Relaxed structures from a DFT study of interstitial H in a stack of amorphous ZrO2 between TiN(001) electrodes with 5.2 more O per nm²

They can include metastable forms and reference structures, such as a clean host or a free molecule. Learned potentials proposed many of the starting structures, and made any amorphous part.

A periodic cell (HN65O116Ti65Zr52), relaxed in r2SCAN:
299
Lattice="10.79 0 0 0 10.79 0 -0.3467 -0.4592 28.3002" pbc="T T T"
Ti 5.849 1.715 0.001
Ti 3.331 3.367 0.004
Ti 5.049 5.866 0.047
Ti 2.505 7.542 0.048
Ti 6.689 8.293 0.032
N 10.406 0.43 0.091
N 7.936 2.087 0.114
N 1.292 2.957 0.141
N 2.937 5.476 0.119
N 7.109 6.245 0.148
N 0.454 7.17 0.097
N 8.773 8.739 0.134
N 6.258 10.391 0.107
N 3.768 1.281 0.214
N 5.463 3.762 0.157
N 9.616 4.568 0.154
N 4.591 7.908 0.242
Ti 4.186 9.954 0.166
N 2.13 9.548 0.255
N 10.013 2.513 2.149
N 8.356 0.031 2.155
Ti 10.433 0.424 2.167
N 1.697 0.865 2.188
Ti 3.745 1.298 2.235
N 5.861 1.691 2.165
Ti 7.963 2.11 2.197
Ti 1.269 2.912 2.213
N 3.36 3.365 2.156
Ti 5.471 3.767 2.228
N 7.53 4.175 2.182
Ti 9.6 4.595 2.192
N 0.872 5.027 2.155
Ti 2.926 5.424 2.231
N 5.029 5.837 2.188
Ti 7.134 6.245 2.239
N 9.185 6.674 2.164
Ti 0.435 7.126 2.198
N 2.522 7.505 2.185
N 6.698 8.33 2.181
Ti 8.803 8.764 2.189
N 0.044 9.174 2.228
N 4.195 9.994 2.232
Ti 6.3 10.413 2.235
Ti 4.61 7.9 2.261
Ti 2.069 9.602 2.262
Ti 8.353 0.036 4.319
N 10.427 0.453 4.304
N 3.782 1.282 4.344
Ti 5.867 1.694 4.304
N 7.938 2.108 4.302
Ti 10.011 2.521 4.308
N 1.292 2.945 4.327
Ti 3.365 3.363 4.322
N 5.447 3.771 4.322
Ti 7.53 4.178 4.336
N 9.597 4.601 4.312
Ti 0.875 5.025 4.324
N 2.949 5.433 4.329
Ti 5.029 5.849 4.316
N 7.111 6.259 4.335
Ti 9.187 6.679 4.301
N 0.459 7.096 4.329
Ti 2.523 7.509 4.342
Ti 6.703 8.338 4.29
N 8.765 8.749 4.314
Ti 4.205 9.995 4.304
N 6.279 10.41 4.325
Ti 1.701 0.865 4.372
N 4.618 7.921 4.353
Ti 0.042 9.17 4.373
N 2.122 9.585 4.367
N 8.345 0.041 6.441
Ti 10.431 0.471 6.424
Ti 7.942 2.113 6.396
N 10.013 2.528 6.448
Ti 1.289 2.951 6.425
Ti 5.436 3.771 6.408
Ti 9.605 4.608 6.439
Ti 2.949 5.452 6.426
Ti 7.133 6.268 6.434
Ti 0.411 7.077 6.449
Ti 8.726 8.733 6.426
Ti 6.237 10.402 6.431
N 1.718 0.871 6.493
Ti 3.802 1.265 6.457
N 5.865 1.704 6.457
N 3.366 3.363 6.482
N 7.521 4.181 6.465
N 0.881 5.021 6.482
N 5.036 5.845 6.468
N 9.172 6.68 6.459
N 2.537 7.513 6.493
Ti 4.664 7.94 6.458
N 6.696 8.334 6.465
N 0.052 9.168 6.481
Ti 2.182 9.59 6.461
N 4.207 9.994 6.463
N 10.396 0.477 8.446
N 4.635 7.895 8.449
N 3.822 1.295 8.501
N 7.949 2.107 8.492
N 5.431 3.782 8.485
N 9.601 4.577 8.451
N 2.967 5.454 8.517
N 7.123 6.216 8.515
N 0.412 7.086 8.542
N 8.764 8.792 8.454
N 6.264 10.445 8.451
Ti 8.336 0.081 8.631
Ti 1.718 0.873 8.65
N 1.278 2.945 8.598
Ti 7.554 4.129 8.635
Ti -0.016 9.164 8.613
N 2.176 9.606 8.638
Ti 3.4 3.385 8.709
Ti 0.846 5.056 8.738
Ti 5.034 5.825 8.733
Ti 2.578 7.501 8.679
Ti 5.815 1.752 8.767
Ti 10.004 2.518 8.806
Ti 9.073 6.715 9.024
Ti 6.739 8.327 9.042
Ti 4.427 9.934 9.095
O 5.642 9.008 10.441
O 8.122 0.102 10.467
O 1.523 0.881 10.498
O 7.614 3.926 10.511
O 2.718 7.718 10.534
O 7.838 7.691 10.462
O 0.019 9.304 10.457
O 5.919 1.939 10.601
O 3.3 3.282 10.582
O 0.941 4.891 10.583
O 5.202 5.921 10.58
O 10.005 2.54 10.654
O 9.3 5.893 10.675
O 3.876 10.539 10.844
Zr 2.015 9.66 11.107
Zr 1.347 2.896 11.29
Zr 7.292 5.7 11.542
Zr 7.934 1.998 11.561
Zr 9.108 9.467 11.815
Zr 3.935 6.758 12.073
Zr 4.641 2.798 12.24
Zr 10.589 5.765 12.239
Zr 5.429 9.962 12.31
O 10.128 7.759 12.432
O 9.248 0.569 12.512
O 7.286 9.085 12.524
O 2.571 2 12.701
O 6.22 4.096 12.658
O 3.786 8.698 12.72
O 1.812 6.74 12.789
O 6.147 1.051 12.881
O 3.709 4.756 12.881
O 6.066 6.737 12.915
O 1.085 9.989 12.855
O 0.849 4.101 13.008
O 8.683 5.334 13.092
O 8.373 2.618 13.498
O 4.005 0.052 13.957
Zr 0.351 8.353 14.141
Zr 2.029 0.654 14.152
O 9.234 9.34 14.152
O 4.651 2.811 14.265
Zr 2.154 5.378 14.254
O 3.937 6.677 14.263
Zr 5.35 5.021 14.433
Zr 7.348 8.027 14.407
O 5.807 9.227 14.422
Zr 9.099 0.894 14.51
O 0.137 6.228 14.457
O 0.251 1.512 14.571
Zr 8.319 4.18 14.917
H 0.467 3.809 15.006
Zr 3.849 8.768 14.953
Zr 5.401 1.082 15.112
O 1.955 9.43 15.105
O 7.049 6.072 15.153
O 7.352 0.724 15.71
O 6.585 3.702 15.761
O 0.95 4.061 15.82
O 9.238 2.614 15.975
O 2.12 6.584 15.975
O 2.307 1.363 16.059
O -0.164 8.165 16.077
O 4.286 4.913 16.261
O 9.173 5.367 16.426
O 9.881 0.179 16.452
O 7.334 8.247 16.529
O 4.526 10.287 16.458
O 4.545 7.725 16.59
Zr 0.416 2.024 16.71
Zr 0.202 6.201 16.672
O 4.726 1.997 16.787
Zr 8.299 0.975 17.617
Zr 5.446 3.657 17.636
Zr 3.385 6.309 17.564
Zr 7.967 6.556 17.647
Zr -0.02 9.407 17.689
Zr 5.621 9.012 17.806
Zr 3.248 0.957 17.947
O 1.048 0.383 17.988
O 9.919 7.356 18.201
O 6.773 -0.11 18.419
O 7.218 2.636 18.393
O 1.381 5.861 18.368
O 9.882 2.131 18.465
O 6.538 5.392 18.507
O 1.841 2.635 18.557
O 1.695 8.686 18.57
O 3.999 4.759 18.742
O 9.357 10.179 18.907
O 4.343 10.231 19.012
O 4.375 7.568 19.069
O 7.105 7.905 19.081
O 4.451 2.204 19.182
O 9.207 5.211 19.16
Zr 0.406 1.32 19.866
Zr 8.218 3.648 19.937
Zr 0.02 6.441 19.948
O 2.357 0.436 20.06
Zr 2.949 3.635 20.071
Zr 2.995 8.998 20.067
Zr 5.903 0.855 20.177
Zr 5.869 6.598 20.416
Zr 8.146 9.265 20.513
O 9.944 8.116 20.739
O 7.939 0.586 20.773
O 6.482 2.697 20.918
O 6.126 9.645 20.923
O 1.596 7.619 21.049
O 9.6 2.704 21.117
O 1.753 5.072 21.089
O 1.36 2.556 21.231
O 7.259 5.033 21.215
O 4.568 5.231 21.372
O 0.101 0.145 21.544
O 10.012 5.475 21.631
O 7.232 7.509 21.612
O 4.339 7.737 21.611
O 3.768 2.872 21.703
O 4.769 0.634 21.9
O 2.84 9.739 22.019
Zr 2.75 1.056 22.078
Zr 5.651 3.695 22.445
Zr 2.878 6.322 22.361
Zr 0.411 8.857 22.358
Zr 9.013 1.056 22.484
Zr 0.327 4.007 22.477
O 8.877 9.651 22.471
Zr 5.007 9.492 22.667
Zr 8.258 6.157 22.755
O 7.693 2.405 23.41
O 9.977 7.573 23.556
O 1.894 7.727 23.59
O 10.359 2.451 23.653
O 6.698 5.078 23.734
O 1.483 5.091 23.799
O 2.106 1.826 23.864
O 3.964 5.698 24.015
O 6.605 9.915 23.979
O 1.036 10.087 23.973
O 4.878 2.844 24.08
O 9.526 4.904 24.07
O 7.512 7.372 24.282
O 3.924 -0.205 24.36
O 9.393 0.266 24.409
O 4.635 8.217 24.404
Zr 8.571 9.151 24.522
Zr 8.597 3.276 24.919
Zr 5.699 6.515 24.934
Zr 0.449 1.031 24.967
Zr 2.438 9.023 25.058
Zr 3.784 1.752 25.206
Zr -0.273 6.406 25.327
Zr 2.726 5.165 25.619
Zr 5.633 9.812 25.794
O 9.952 8.275 26.014
O 1.995 7.104 26.225
O 1.983 1.148 26.324
O 9.808 2.166 26.283
O 7.236 3.633 26.343
O 0.694 4.78 26.337
O 7.746 10.086 26.332
O 5.33 1.012 26.415
O 3.166 3.352 26.385
O 8.938 5.918 26.424
O 4.628 5.608 26.456
O 6.179 7.886 26.483
O 0.84 9.936 26.5
O 3.745 9.419 26.611
Ti -0.239 8.816 27.772
Ti 1.432 0.336 27.966
Ti 7.164 3.701 28.117
Ti 7.979 10.326 28.136
Ti 9.686 2.078 28.163
Ti 0.528 4.549 28.194
Ti 8.826 6.223 28.206

A periodic cell (HN65O116Ti65Zr52), relaxed in HSE06:
299
Lattice="10.79 0 0 0 10.79 0 -0.3467 -0.4592 28.3002" pbc="T T T"
Ti 5.842 1.694 0.026
Ti 3.329 3.425 0.013
Ti 6.696 8.312 0.046
N 10.407 0.425 0.119
N 7.934 2.095 0.127
N 2.939 5.478 0.135
Ti 5.035 5.896 0.065
N 0.451 7.187 0.122
Ti 2.478 7.513 0.119
N 6.247 10.392 0.123
N 3.761 1.278 0.238
N 1.299 2.95 0.155
N 5.468 3.764 0.175
N 9.615 4.566 0.178
N 7.102 6.248 0.172
N 8.761 8.736 0.162
Ti 4.193 9.913 0.183
N 4.59 7.907 0.267
N 2.128 9.549 0.279
N 10.013 2.508 2.148
N 8.344 0.03 2.17
Ti 10.464 0.392 2.176
N 1.687 0.865 2.177
Ti 3.706 1.288 2.24
N 5.856 1.694 2.166
Ti 7.984 2.145 2.217
Ti 1.253 2.874 2.232
N 3.354 3.367 2.159
Ti 5.488 3.763 2.238
N 7.531 4.169 2.172
Ti 9.579 4.624 2.199
N 0.872 5.025 2.161
N 5.027 5.835 2.192
Ti 7.157 6.217 2.248
N 9.182 6.678 2.159
Ti 0.398 7.154 2.231
N 2.518 7.501 2.191
N 6.692 8.334 2.186
Ti 8.771 8.738 2.21
N 0.034 9.174 2.234
N 4.192 9.993 2.23
Ti 2.915 5.41 2.268
Ti 4.644 7.91 2.284
Ti 2.088 9.637 2.277
Ti 6.262 10.431 2.263
Ti 8.345 0.045 4.319
N 10.422 0.455 4.295
N 3.783 1.281 4.337
Ti 5.89 1.657 4.294
N 7.926 2.104 4.295
Ti 9.979 2.503 4.303
N 1.29 2.947 4.315
Ti 3.377 3.41 4.315
N 5.443 3.771 4.313
Ti 7.503 4.151 4.334
N 9.593 4.591 4.305
Ti 0.913 5.025 4.321
N 2.947 5.43 4.332
Ti 4.974 5.872 4.311
N 7.101 6.262 4.328
Ti 9.207 6.68 4.29
N 0.452 7.092 4.331
Ti 2.508 7.459 4.329
Ti 6.708 8.371 4.29
N 8.764 8.748 4.321
Ti 4.215 9.961 4.297
N 6.273 10.4 4.333
Ti 1.686 0.877 4.38
N 4.61 7.922 4.36
Ti 0.017 9.17 4.37
N 2.112 9.575 4.37
N 8.339 0.041 6.424
Ti 10.458 0.437 6.404
Ti 3.767 1.256 6.444
N 5.862 1.706 6.444
Ti 7.962 2.143 6.363
N 10.009 2.517 6.431
Ti 1.273 2.903 6.392
Ti 5.443 3.752 6.378
Ti 9.583 4.637 6.428
Ti 2.938 5.436 6.39
Ti 7.144 6.231 6.413
Ti 0.379 7.094 6.432
Ti 4.678 7.941 6.447
Ti 8.692 8.685 6.41
Ti 2.199 9.624 6.445
Ti 6.192 10.427 6.412
N 1.708 0.865 6.497
N 3.355 3.366 6.47
N 7.517 4.17 6.459
N 0.875 5.013 6.464
N 5.025 5.838 6.455
N 9.164 6.676 6.462
N 2.53 7.505 6.481
N 6.686 8.332 6.462
N 0.039 9.165 6.473
N 4.205 9.989 6.464
N 10.393 0.467 8.421
N 9.589 4.565 8.416
N 4.63 7.9 8.428
N 8.751 8.777 8.427
N 6.251 10.449 8.427
N 3.812 1.301 8.471
N 7.94 2.103 8.465
N 5.428 3.771 8.455
N 2.948 5.45 8.494
N 7.124 6.198 8.482
N 0.404 7.079 8.508
Ti 8.33 0.086 8.609
Ti 1.701 0.885 8.626
N 1.27 2.934 8.573
Ti 7.539 4.103 8.616
Ti -0.04 9.169 8.587
N 2.151 9.6 8.614
Ti 5.811 1.751 8.741
Ti 3.403 3.394 8.684
Ti 0.861 5.034 8.7
Ti 5.006 5.815 8.702
Ti 2.558 7.472 8.667
Ti 9.984 2.5 8.791
Ti 9.055 6.7 8.998
Ti 6.743 8.317 8.998
Ti 4.445 9.908 9.075
O 8.143 0.097 10.445
O 7.814 7.656 10.405
O 5.672 9.026 10.398
O -0.01 9.293 10.426
O 1.526 0.874 10.465
O 7.61 3.913 10.478
O 0.921 4.875 10.536
O 5.165 5.901 10.526
O 2.702 7.707 10.509
O 5.912 1.931 10.572
O 10.01 2.516 10.62
O 3.292 3.274 10.556
O 9.3 5.902 10.635
O 3.867 10.482 10.811
Zr 1.988 9.654 11.044
Zr 1.352 2.894 11.254
Zr 7.272 5.676 11.504
Zr 7.9 1.972 11.563
Zr 9.109 9.458 11.813
Zr 3.935 6.724 12.066
Zr 4.631 2.783 12.217
Zr 10.581 5.751 12.197
Zr 5.441 9.92 12.28
O 10.132 7.741 12.427
O 9.182 0.544 12.536
O 7.3 9.041 12.505
O 6.189 4.079 12.592
O 2.561 1.978 12.679
O 3.838 8.656 12.708
O 6.147 1.017 12.838
O 1.795 6.73 12.804
O 6.004 6.707 12.812
O 1.093 9.954 12.813
O 3.692 4.728 12.881
O 0.871 4.112 12.95
O 8.705 5.28 13.015
O 8.338 2.614 13.494
O 4.025 0.029 13.94
Zr 2.047 0.62 14.123
Zr 0.367 8.329 14.125
O 4.692 2.793 14.243
Zr 2.103 5.343 14.228
O 9.235 9.281 14.158
O 3.93 6.64 14.256
Zr 5.349 5.002 14.395
Zr 7.378 8.02 14.41
O 5.836 9.206 14.407
Zr 9.064 0.921 14.517
O 0.131 6.186 14.484
O 0.245 1.388 14.574
Zr 8.359 4.222 14.893
Zr 3.886 8.747 14.915
O 7.077 6.045 14.952
O 1.999 9.397 15.033
Zr 5.396 1.068 15.106
O 7.34 0.752 15.729
O 6.628 3.758 15.765
O 9.283 2.643 15.919
O 2.321 1.367 16.025
O 2.134 6.531 15.98
O 1.099 4.071 16.123
O -0.075 8.185 16.092
O 4.339 4.923 16.267
O 9.151 5.439 16.439
O 4.562 10.289 16.439
O 9.826 0.173 16.466
O 7.327 8.155 16.539
Zr 0.394 1.986 16.639
O 4.531 7.747 16.595
Zr 0.216 6.226 16.692
O 4.744 2.014 16.779
H 1.83 4.019 16.756
Zr 8.295 0.976 17.649
Zr 5.486 3.669 17.616
Zr 3.415 6.318 17.55
Zr -0.03 9.43 17.706
Zr 8.024 6.562 17.777
Zr 5.619 9.021 17.804
Zr 3.261 0.988 17.939
O 1.053 0.4 17.955
O 9.946 7.383 18.228
O 6.765 -0.096 18.442
O 9.913 2.108 18.431
O 7.247 2.658 18.421
O 1.405 5.926 18.392
O 1.896 2.643 18.555
O 6.567 5.385 18.574
O 1.655 8.745 18.639
O 4.003 4.747 18.709
O 9.34 10.18 18.917
O 4.334 10.232 18.997
O 4.379 7.584 19.077
O 7.094 7.933 19.115
O 4.474 2.201 19.185
O 9.213 5.254 19.205
Zr 0.432 1.35 19.841
O 2.357 0.452 20.043
Zr 8.183 3.699 19.979
Zr 0.052 6.482 19.987
Zr 2.976 3.661 20.075
Zr 2.99 9.031 20.074
Zr 5.911 0.865 20.207
Zr 5.867 6.642 20.455
Zr 8.153 9.285 20.561
O 7.943 0.593 20.806
O 9.965 8.145 20.769
O 6.485 2.706 20.957
O 6.135 9.668 20.967
O 9.59 2.742 21.112
O 1.758 5.089 21.094
O 1.608 7.634 21.08
O 1.369 2.587 21.209
O 7.247 5.053 21.258
O 4.556 5.252 21.367
O 0.117 0.191 21.544
O 7.269 7.519 21.622
O 4.355 7.758 21.64
O 3.774 2.891 21.696
O 10.025 5.513 21.667
O 4.753 0.642 21.903
O 2.833 9.773 22.018
Zr 2.746 1.083 22.05
Zr 2.877 6.338 22.379
Zr 0.42 8.869 22.393
Zr 9.049 1.078 22.486
Zr 5.635 3.73 22.456
Zr 0.332 4.033 22.474
O 8.898 9.677 22.498
Zr 4.997 9.52 22.697
Zr 8.255 6.176 22.805
O 7.755 2.415 23.446
O 9.983 7.602 23.606
O 1.914 7.746 23.591
O 10.404 2.467 23.666
O 6.651 5.133 23.728
O 1.503 5.079 23.791
O 2.133 1.776 23.861
O 3.952 5.726 24.036
O 6.602 9.907 24.009
O 1.037 10.064 24.016
O 4.878 2.848 24.073
O 9.513 4.921 24.113
O 7.519 7.387 24.313
O 3.954 -0.21 24.401
O 9.412 0.285 24.416
O 4.633 8.23 24.425
Zr 8.566 9.18 24.549
Zr 8.658 3.25 24.949
Zr 0.471 1.021 24.976
Zr 5.685 6.54 24.958
Zr 2.446 9.005 25.091
Zr 3.792 1.761 25.21
Zr -0.291 6.435 25.385
Zr 2.715 5.182 25.628
Zr 5.624 9.821 25.817
O 9.949 8.307 26.058
O 1.973 7.113 26.217
O 2 1.152 26.33
O 9.85 2.148 26.311
O 5.305 1.013 26.445
O 3.163 3.363 26.387
O 7.29 3.626 26.365
O 0.696 4.809 26.363
O 7.734 10.096 26.359
O 4.607 5.63 26.473
O 8.943 5.954 26.476
O 6.166 7.898 26.508
O 0.841 9.964 26.542
O 3.743 9.408 26.636
Ti -0.235 8.853 27.798
Ti 1.461 0.366 27.975
Ti 7.164 3.682 28.125
Ti 7.954 -0.454 28.163
Ti 9.695 2.079 28.189
Ti 0.544 4.541 28.22
Ti 8.839 6.241 28.245
